Relaxed point defects in PtFe2 (I41/amd)

Each is one defect in a periodic cell, named by the atoms that it adds and removes. Nearby atoms may have rearranged, and its site needn't be the most stable one. Unless it was free, the lattice is the bulk crystal's, which may come from another functional.

One interstitial H atom (Fe40HPt20, net moment 127.3 μB), relaxed in r2SCAN with the lattice free:
61
Lattice="7.45 3.725 0 -5.5875 1.8625 -11.6014 -22.35 7.45 -23.2028" pbc="T T T"
Fe -22.32 11.159 -32.852
Fe -22.331 9.334 -31.026
Pt -20.472 11.184 -30.882
Fe -20.583 9.338 -28.999
Fe -18.593 11.269 -29.026
Fe -18.622 9.308 -27.218
Pt -20.498 7.458 -27.143
Pt -16.746 11.158 -27.143
Fe -16.726 9.291 -25.225
Fe -13.023 9.336 -25.173
Pt -18.63 7.51 -25.116
Pt -14.897 11.171 -25.106
Fe -20.507 7.558 -23.198
Fe -16.725 7.557 -23.187
Fe -18.622 9.308 -23.223
Fe -14.785 9.33 -23.225
Fe -11.284 9.344 -23.236
Pt -11.237 7.438 -21.307
Pt -18.626 7.466 -21.335
Pt -14.833 7.453 -21.307
Fe -9.31 9.308 -21.336
Fe -13.018 9.342 -21.198
Fe -9.327 7.42 -19.425
Pt -14.936 5.576 -19.306
Pt -11.185 5.57 -19.28
Pt -11.134 9.316 -19.306
Fe -13.035 7.446 -19.205
Fe -13.065 5.485 -17.424
Fe -9.287 5.478 -17.429
Fe -11.074 7.416 -17.397
Fe -7.552 7.423 -17.393
Fe -3.722 7.446 -17.389
Fe -9.31 9.308 -17.433
Pt -11.165 5.544 -15.516
Pt -7.447 5.583 -15.519
Fe -9.305 7.427 -15.459
Fe -9.284 3.704 -15.397
Fe -5.611 7.462 -15.397
Fe -7.459 3.693 -13.571
Pt -1.852 5.519 -13.514
Pt -9.29 5.587 -13.487
Pt -5.605 5.579 -13.487
Fe -3.722 7.446 -13.486
Fe -9.198 3.685 -11.634
Fe -5.697 3.699 -11.624
Fe -3.758 5.472 -11.586
Fe 0.025 5.471 -11.597
Fe -7.447 5.583 -11.598
H -3.722 7.446 -11.61
Pt -1.856 5.563 -9.734
Pt 1.865 5.583 -9.715
Fe -7.465 3.687 -9.597
Fe -3.75 3.733 -9.649
Fe -3.703 1.863 -7.761
Fe -0.016 5.578 -7.761
Pt -1.86 3.721 -7.701
Fe -1.755 1.881 -5.792
Fe -0.02 3.826 -5.827
Fe -0.003 1.877 -3.858
Pt 1.858 3.759 -3.914
Fe 1.831 1.875 -2.022
